Relaxed surfaces of Cu6PtO8 (C2/m)

Miller indices refer to the conventional cell with roughly a = 5.7 Å, b = 10.3 Å, c = 5.8 Å, beta = 97.4°. A slab's termination, or an adsorbate's site, needn't be the most stable one. Unless it was free, the lattice is the bulk crystal's, which may come from another functional.

A (001) slab (24 Cu, 32 O and 4 Pt atoms, net moment 0.7 μB), relaxed in r2SCAN with the first 30 atoms held:
60
Lattice="5.8807 0 0 -0.445 9.9154 0 0 0 24.3338" pbc="T T F"
O 2.551 1.821 5.912
O 0.163 3.131 5.912
O 5.269 6.779 5.912
O 2.881 8.088 5.912
O 4.666 0.66 5.982
Cu 4.298 2.475 5.972
O 3.927 4.289 5.982
Cu 5.656 4.954 5.972
O 1.503 5.618 5.982
Cu 1.135 7.433 5.972
O 0.764 9.247 5.982
Cu 2.493 9.912 5.972
Cu 0.002 0.004 7.291
Pt 1.357 2.475 7.324
Cu 2.72 4.962 7.291
Pt 4.075 7.433 7.324
O 2.544 1.819 8.747
Cu 4.284 2.5 8.739
O 0.165 3.123 8.747
Cu -0.196 4.956 8.739
O 5.262 6.776 8.747
Cu 1.121 7.458 8.739
O 2.883 8.08 8.747
Cu 2.522 9.914 8.739
O 4.757 0.657 8.782
O 3.876 4.364 8.782
O 1.594 5.614 8.782
O 0.713 9.322 8.782
Cu 0.172 0.313 10.205
Cu 2.89 5.271 10.205
O 5.071 1.225 11.625
O 0.532 3.793 11.65
O 4.186 4.935 11.625
O 1.909 6.183 11.625
O 3.249 8.75 11.65
O 1.023 9.893 11.625
Cu 3.256 0.65 11.674
O 2.911 2.488 11.65
Cu 4.677 3.095 11.674
Cu 0.093 5.608 11.674
O -0.252 7.446 11.65
Cu 1.514 8.053 11.674
Cu 0.311 0.568 13.08
Pt 1.716 3.132 13.073
Cu 3.029 5.526 13.08
Pt 4.434 8.09 13.073
O 1.524 0.056 14.585
Cu 3.367 0.578 14.599
O 5.107 1.316 14.585
O 2.805 2.42 14.649
Cu 4.556 3.15 14.599
O 0.53 3.667 14.649
O 4.242 5.014 14.585
Cu 0.204 5.536 14.599
O 1.944 6.273 14.585
O 5.523 7.377 14.649
Cu 1.393 8.108 14.599
O 3.248 8.625 14.649
Cu 0.991 1.81 15.186
Cu 3.709 6.768 15.186

A (001) slab (24 Cu, 32 O and 4 Pt atoms, net moment 0.8 μB), relaxed in r2SCAN with the first 30 atoms held:
60
Lattice="5.8807 0 0 -0.445 9.9154 0 0 0 24.3338" pbc="T T F"
Cu 0.992 1.808 6.614
Cu 3.71 6.766 6.614
O 1.53 0.06 7.241
Cu 3.373 0.577 7.222
O 5.11 1.322 7.24
O 2.804 2.416 7.168
Cu 4.554 3.153 7.222
O 0.529 3.663 7.167
O 4.248 5.018 7.241
Cu 0.21 5.534 7.222
O 1.947 6.28 7.24
O 5.522 7.374 7.168
Cu 1.391 8.111 7.222
O 3.247 8.621 7.167
Cu 0.344 0.627 8.744
Pt 1.703 3.106 8.744
Cu 3.062 5.585 8.744
Pt 4.42 8.064 8.744
Cu 3.258 0.629 10.162
O 5.067 1.221 10.205
O 2.896 2.462 10.171
Cu 4.659 3.084 10.162
O 0.518 3.766 10.171
O 4.185 4.928 10.205
Cu 0.095 5.586 10.162
O 1.904 6.179 10.205
O -0.266 7.42 10.171
Cu 1.496 8.042 10.162
O 3.236 8.724 10.171
O 1.022 9.886 10.205
Cu 0.169 0.308 11.622
Cu 2.887 5.265 11.622
O 4.767 0.648 13.04
O 3.865 4.367 13.039
O 1.605 5.605 13.04
O 0.702 9.325 13.039
O 2.548 1.815 13.084
Cu 4.284 2.498 13.082
O 0.162 3.124 13.084
Cu -0.196 4.954 13.082
O 5.266 6.773 13.084
Cu 1.121 7.456 13.082
O 2.879 8.082 13.084
Cu 2.522 9.912 13.082
Pt 1.354 2.467 14.503
Cu 2.717 4.954 14.535
Pt 4.072 7.425 14.503
Cu 5.435 9.912 14.535
O 4.661 0.648 15.843
O 3.922 4.277 15.843
O 1.499 5.605 15.843
O 0.759 9.234 15.843
O 2.546 1.809 15.914
Cu 4.293 2.462 15.853
O 0.158 3.118 15.914
Cu 5.651 4.942 15.853
O 5.264 6.767 15.914
Cu 1.13 7.42 15.853
O 2.876 8.076 15.914
Cu 2.488 9.9 15.853

A (001) slab with H2O added as an adsorbate (48 Cu, 2 H, 65 O and 8 Pt atoms, net moment 1.4 μB), relaxed in r2SCAN with the first 60 atoms held:
123
Lattice="5.4357 9.9154 0 -6.3257 9.9154 0 0 0 24.3338" pbc="T T F"
O 0.163 3.131 5.912
O -0.612 6.779 5.912
O -2.999 8.088 5.912
O 2.881 8.088 5.912
O -3.774 11.737 5.912
O 2.106 11.737 5.912
O -0.282 13.046 5.912
O -1.057 16.695 5.912
O -1.953 4.289 5.982
Cu -0.225 4.954 5.972
O 1.503 5.618 5.982
Cu 1.135 7.433 5.972
O -5.116 9.247 5.982
O 0.764 9.247 5.982
Cu -3.388 9.912 5.972
Cu 2.493 9.912 5.972
O -1.66 10.575 5.982
O 4.221 10.575 5.982
Cu -2.028 12.39 5.972
Cu 3.853 12.39 5.972
O -2.398 14.204 5.982
Cu -0.67 14.87 5.972
O 1.058 15.533 5.982
Cu 0.69 17.348 5.972
Cu 0.002 0.004 7.291
Pt 1.357 2.475 7.324
Cu -3.161 4.962 7.291
Cu 2.72 4.962 7.291
Pt -1.806 7.433 7.324
Pt 4.075 7.433 7.324
Cu -0.443 9.919 7.291
Pt 0.912 12.391 7.324
O 0.165 3.123 8.747
Cu -0.196 4.956 8.739
O -0.619 6.776 8.747
Cu 1.121 7.458 8.739
O -2.998 8.08 8.747
O 2.883 8.08 8.747
Cu -3.359 9.914 8.739
Cu 2.522 9.914 8.739
O -3.782 11.734 8.747
O 2.099 11.734 8.747
Cu -2.042 12.416 8.739
Cu 3.839 12.416 8.739
O -0.28 13.038 8.747
Cu -0.641 14.871 8.739
O -1.064 16.692 8.747
Cu 0.676 17.373 8.739
O -2.005 4.364 8.782
O 1.594 5.614 8.782
O -5.168 9.322 8.782
O 0.713 9.322 8.782
O -1.568 10.572 8.782
O 4.312 10.572 8.782
O -2.45 14.279 8.782
O 1.149 15.53 8.782
Cu 0.172 0.313 10.205
Cu -2.991 5.271 10.205
Cu 2.89 5.271 10.205
Cu -0.273 10.229 10.205
O -1.693 4.925 11.617
O 1.91 6.186 11.626
O -0.255 7.442 11.616
O -2.65 8.723 11.646
O -4.871 9.866 11.627
O 1.024 9.883 11.617
O -1.264 11.12 11.626
O 4.629 11.129 11.633
O -3.424 12.379 11.637
O 2.468 12.392 11.627
O 0.078 13.681 11.628
O -2.149 14.838 11.623
O 1.454 16.075 11.634
Cu -1.202 3.084 11.667
O 0.531 3.785 11.653
Cu 0.096 5.602 11.664
Cu -4.388 8.025 11.693
Cu 1.511 8.046 11.683
O 3.245 8.729 11.746
Cu -3.08 10.54 11.668
Cu 2.816 10.55 11.689
Cu -1.661 12.991 11.663
Cu -0.358 15.493 11.684
O -0.719 17.318 11.727
Pt -1.44 8.069 13.05
Cu -2.847 5.504 13.079
Cu 3.044 5.568 13.081
Cu -6.015 10.464 13.086
Cu -0.138 10.456 13.075
Pt -4.606 13.026 13.065
Pt 1.272 13.035 13.05
Pt -1.894 17.959 13.167
Cu 2.91 10.529 14.541
O -2.086 14.846 14.497
O -0.772 1.306 14.588
Cu -1.301 3.146 14.591
O 0.553 3.663 14.642
O -1.609 5.006 14.569
Cu 0.229 5.53 14.562
O -3.926 6.239 14.595
O 1.969 6.246 14.59
O -0.315 7.37 14.601
Cu -4.466 8.067 14.567
Cu 1.453 8.082 14.589
O -2.627 8.589 14.637
O 3.261 8.707 14.643
O -4.806 9.924 14.579
O 1.084 9.953 14.561
Cu -2.96 10.457 14.59
O -1.211 11.183 14.591
O -3.506 12.299 14.623
O 2.37 12.345 14.625
Cu -1.751 13.003 14.553
O 0.086 13.563 14.624
Cu -0.253 15.437 14.581
O -0.756 17.274 14.644
Cu -2.142 6.748 15.177
Cu -5.323 11.7 15.188
Cu 0.555 11.706 15.177
Cu -2.668 16.12 15.698
H 3.599 8.323 16.09
O 3.652 7.72 16.922
H -1.785 17.77 17.268

A (001) slab with NH3 added as an adsorbate (48 Cu, 3 H, 1 N, 64 O and 8 Pt atoms, net moment 1.4 μB), relaxed in r2SCAN with the first 60 atoms held:
124
Lattice="5.4357 9.9154 0 -6.3257 9.9154 0 0 0 24.3338" pbc="T T F"
O 0.163 3.131 5.912
O -0.612 6.779 5.912
O -2.999 8.088 5.912
O 2.881 8.088 5.912
O -3.774 11.737 5.912
O 2.106 11.737 5.912
O -0.282 13.046 5.912
O -1.057 16.695 5.912
O -1.953 4.289 5.982
Cu -0.225 4.954 5.972
O 1.503 5.618 5.982
Cu 1.135 7.433 5.972
O -5.116 9.247 5.982
O 0.764 9.247 5.982
Cu -3.388 9.912 5.972
Cu 2.493 9.912 5.972
O -1.66 10.575 5.982
O 4.221 10.575 5.982
Cu -2.028 12.39 5.972
Cu 3.853 12.39 5.972
O -2.398 14.204 5.982
Cu -0.67 14.87 5.972
O 1.058 15.533 5.982
Cu 0.69 17.348 5.972
Cu 0.002 0.004 7.291
Pt 1.357 2.475 7.324
Cu -3.161 4.962 7.291
Cu 2.72 4.962 7.291
Pt -1.806 7.433 7.324
Pt 4.075 7.433 7.324
Cu -0.443 9.919 7.291
Pt 0.912 12.391 7.324
O 0.165 3.123 8.747
Cu -0.196 4.956 8.739
O -0.619 6.776 8.747
Cu 1.121 7.458 8.739
O -2.998 8.08 8.747
O 2.883 8.08 8.747
Cu -3.359 9.914 8.739
Cu 2.522 9.914 8.739
O -3.782 11.734 8.747
O 2.099 11.734 8.747
Cu -2.042 12.416 8.739
Cu 3.839 12.416 8.739
O -0.28 13.038 8.747
Cu -0.641 14.871 8.739
O -1.064 16.692 8.747
Cu 0.676 17.373 8.739
O -2.005 4.364 8.782
O 1.594 5.614 8.782
O -5.168 9.322 8.782
O 0.713 9.322 8.782
O -1.568 10.572 8.782
O 4.312 10.572 8.782
O -2.45 14.279 8.782
O 1.149 15.53 8.782
Cu 0.172 0.313 10.205
Cu -2.991 5.271 10.205
Cu 2.89 5.271 10.205
Cu -0.273 10.229 10.205
O 0.528 3.782 11.65
O -1.696 4.924 11.622
O 1.907 6.183 11.621
O -0.26 7.439 11.625
O -4.87 9.867 11.624
O 1.02 9.88 11.623
O -1.262 11.122 11.629
O 4.625 11.126 11.629
O -3.423 12.38 11.638
O 2.463 12.387 11.635
O 0.079 13.682 11.635
O -2.149 14.84 11.622
O 1.455 16.076 11.635
Cu -1.207 3.082 11.669
Cu 0.093 5.599 11.666
Cu -4.385 8.026 11.691
Cu 1.507 8.043 11.678
O -2.648 8.724 11.653
O 3.243 8.725 11.727
Cu -3.079 10.541 11.671
Cu 2.812 10.546 11.685
Cu -1.661 12.993 11.667
Cu -0.358 15.495 11.684
O -0.716 17.321 11.72
Cu -2.854 5.502 13.082
Cu 3.043 5.571 13.081
Pt -1.441 8.069 13.06
Cu -6.018 10.462 13.08
Cu -0.139 10.454 13.081
Pt -4.61 13.025 13.063
Pt 1.269 13.034 13.059
Pt -1.902 17.961 13.153
Cu 2.906 10.51 14.534
O -2.096 14.855 14.495
O -0.781 1.296 14.578
Cu -1.311 3.139 14.591
O 0.542 3.661 14.635
O -1.622 5.002 14.581
Cu 0.215 5.526 14.555
O -3.94 6.242 14.595
O 1.953 6.234 14.573
O -0.317 7.369 14.614
Cu -4.471 8.069 14.56
Cu 1.461 8.07 14.575
O -2.633 8.59 14.647
O 3.254 8.693 14.614
O -4.807 9.923 14.571
O 1.084 9.942 14.577
Cu -2.963 10.46 14.591
O -1.215 11.187 14.597
O -3.511 12.303 14.624
O 2.364 12.329 14.635
Cu -1.756 13.011 14.554
O 0.082 13.574 14.63
Cu -0.272 15.448 14.582
O -0.762 17.289 14.628
Cu -2.153 6.746 15.181
Cu -5.331 11.697 15.183
Cu 0.548 11.707 15.18
Cu -2.699 16.064 15.765
H 3.697 8.304 16.488
N 3.629 7.508 17.135
H 2.798 7.616 17.704
H -1.889 17.427 17.747

A (001) slab (48 Cu, 64 O and 8 Pt atoms, net moment 1.4 μB), relaxed in r2SCAN with the first 60 atoms held:
120
Lattice="5.4357 9.9154 0 -6.3257 9.9154 0 0 0 24.3338" pbc="T T F"
O 0.163 3.131 5.912
O -0.612 6.779 5.912
O -2.999 8.088 5.912
O 2.881 8.088 5.912
O -3.774 11.737 5.912
O 2.106 11.737 5.912
O -0.282 13.046 5.912
O -1.057 16.695 5.912
O -1.953 4.289 5.982
Cu -0.225 4.954 5.972
O 1.503 5.618 5.982
Cu 1.135 7.433 5.972
O -5.116 9.247 5.982
O 0.764 9.247 5.982
Cu -3.388 9.912 5.972
Cu 2.493 9.912 5.972
O -1.66 10.575 5.982
O 4.221 10.575 5.982
Cu -2.028 12.39 5.972
Cu 3.853 12.39 5.972
O -2.398 14.204 5.982
Cu -0.67 14.87 5.972
O 1.058 15.533 5.982
Cu 0.69 17.348 5.972
Cu 0.002 0.004 7.291
Pt 1.357 2.475 7.324
Cu -3.161 4.962 7.291
Cu 2.72 4.962 7.291
Pt -1.806 7.433 7.324
Pt 4.075 7.433 7.324
Cu -0.443 9.919 7.291
Pt 0.912 12.391 7.324
O 0.165 3.123 8.747
Cu -0.196 4.956 8.739
O -0.619 6.776 8.747
Cu 1.121 7.458 8.739
O -2.998 8.08 8.747
O 2.883 8.08 8.747
Cu -3.359 9.914 8.739
Cu 2.522 9.914 8.739
O -3.782 11.734 8.747
O 2.099 11.734 8.747
Cu -2.042 12.416 8.739
Cu 3.839 12.416 8.739
O -0.28 13.038 8.747
Cu -0.641 14.871 8.739
O -1.064 16.692 8.747
Cu 0.676 17.373 8.739
O -2.005 4.364 8.782
O 1.594 5.614 8.782
O -5.168 9.322 8.782
O 0.713 9.322 8.782
O -1.568 10.572 8.782
O 4.312 10.572 8.782
O -2.45 14.279 8.782
O 1.149 15.53 8.782
Cu 0.172 0.313 10.205
Cu -2.991 5.271 10.205
Cu 2.89 5.271 10.205
Cu -0.273 10.229 10.205
O -1.701 4.921 11.625
O 1.903 6.17 11.628
O -0.259 7.431 11.646
O -2.639 8.735 11.65
O -4.864 9.879 11.625
O 1.017 9.879 11.625
O -1.26 11.128 11.627
O 4.621 11.128 11.627
O 2.459 12.389 11.646
O -2.146 14.837 11.626
O 1.457 16.085 11.627
Cu -1.211 3.081 11.676
O 0.524 3.777 11.655
Cu 0.088 5.593 11.675
Cu -4.374 8.039 11.675
Cu 1.506 8.039 11.676
O 3.241 8.734 11.655
Cu -3.075 10.551 11.676
Cu 2.806 10.551 11.675
O -3.422 12.388 11.651
Cu -1.657 12.997 11.675
O 0.079 13.692 11.65
Cu -0.357 15.508 11.676
O -0.704 17.346 11.65
Cu -2.861 5.503 13.08
Pt -1.455 8.068 13.07
Cu -6.023 10.462 13.08
Cu -0.143 10.461 13.08
Pt -4.618 13.026 13.075
Pt 1.263 13.026 13.07
Cu -3.306 15.419 13.081
Pt -1.9 17.984 13.075
O -0.784 1.287 14.586
Cu -1.336 3.121 14.598
O -1.649 4.985 14.583
Cu 0.195 5.506 14.598
O -3.946 6.245 14.585
O 1.935 6.245 14.587
O -0.368 7.348 14.645
Cu -4.498 8.079 14.598
Cu 1.382 8.079 14.599
O -2.644 8.595 14.647
O -4.812 9.943 14.584
O 1.069 9.943 14.583
Cu -2.969 10.464 14.598
Cu 2.912 10.465 14.598
O -1.229 11.203 14.584
O -3.531 12.305 14.65
O 2.35 12.306 14.644
Cu -1.781 13.037 14.598
O 0.074 13.553 14.647
O -2.094 14.901 14.585
Cu -0.251 15.422 14.599
O -0.813 17.263 14.649
O 0.519 3.637 14.652
O 3.237 8.595 14.652
Cu -2.181 6.739 15.184
Cu -5.344 11.696 15.187
Cu 0.537 11.697 15.184
Cu -2.626 16.655 15.187
